Monoclinic CsAgAu2Se2 from first principles

The starting structure is a guess, made by putting other elements into another crystal's structure, and relaxing or resizing it with learned potentials.

Structure relaxed by r2SCAN in our DFT code. Also run on that structure: the hybrid HSE06 (our DFT code). Relaxed separately: PBEsol (our DFT code) and the machine-learned potential PET-OMat-S.

Computing times, on virtual CPUs of a shared Intel Xeon server
Method | k-points | One run
r2SCAN (our DFT code) | 5×5×5 | 1.7 min on 1 CPU
PBEsol (our DFT code) | 5×5×5 | 66 s on 1 CPU
r2SCAN+D3(BJ)-ATM (our DFT code) | 5×5×5 | 62 s on 1 CPU
HISS (our DFT code) | 3×3×3 | 1.7 min on 1 CPU
HSE06 (our DFT code) | 3×3×3 | 1.7 min on 1 CPU
PET-OMat-S | n/a | under 1 s on 1 CPU
One run is the wall time to compute the 6-atom cell from scratch, at fixed geometry with those k-points, plus any analysis of its bands, orbitals and charges, which differs between methods.

The crystal is monoclinic (C2/m). Its primitive cell in extended XYZ format, in Å:
6
Lattice="5.0859 -3.2489 -0.0294 5.0859 3.2489 -0.0294 -0.4898 0 5.8552" pbc="T T T"
Se 2.977 0 4.614
Se 6.705 0 1.182
Ag 4.841 0 2.898
Cs 0 0 0
Au 2.298 1.624 2.913
Au 2.298 -1.624 2.913

At 0 K, r2SCAN finds no imaginary vibration at the zone centre.

Property | Method and value
Band gap (eV) | r2SCAN gives 1.86, HSE06 gives 2.34, PBEsol gives 1.33
Formation energy (eV/atom) | r2SCAN gives −0.550, PBEsol gives −0.409, PET-OMat-S gives −0.516
Volume per atom (Å³) | r2SCAN gives 32.23, PBEsol gives 30.60, PET-OMat-S gives 35.07
Mean static permittivity | r2SCAN gives 7.5, PBEsol gives 8.7
Bulk modulus (GPa) | PBEsol gives 12, PET-OMat-S gives 9
Harmonic-mean hole mass (m_e) | r2SCAN gives 0.49, PBEsol gives 0.41
Mean electronic permittivity | r2SCAN gives 5.14, PBEsol gives 6.20
Shear modulus (GPa) | PBEsol gives 7, PET-OMat-S gives 4
Debye temperature from elasticity (K) | PBEsol gives 104, PET-OMat-S gives 84

In r2SCAN the gap is indirect; the valence edge is mainly Se p and Au d. HLE16 in the program VASP disagrees on the harmonic-mean hole mass, giving 0.90 m_e.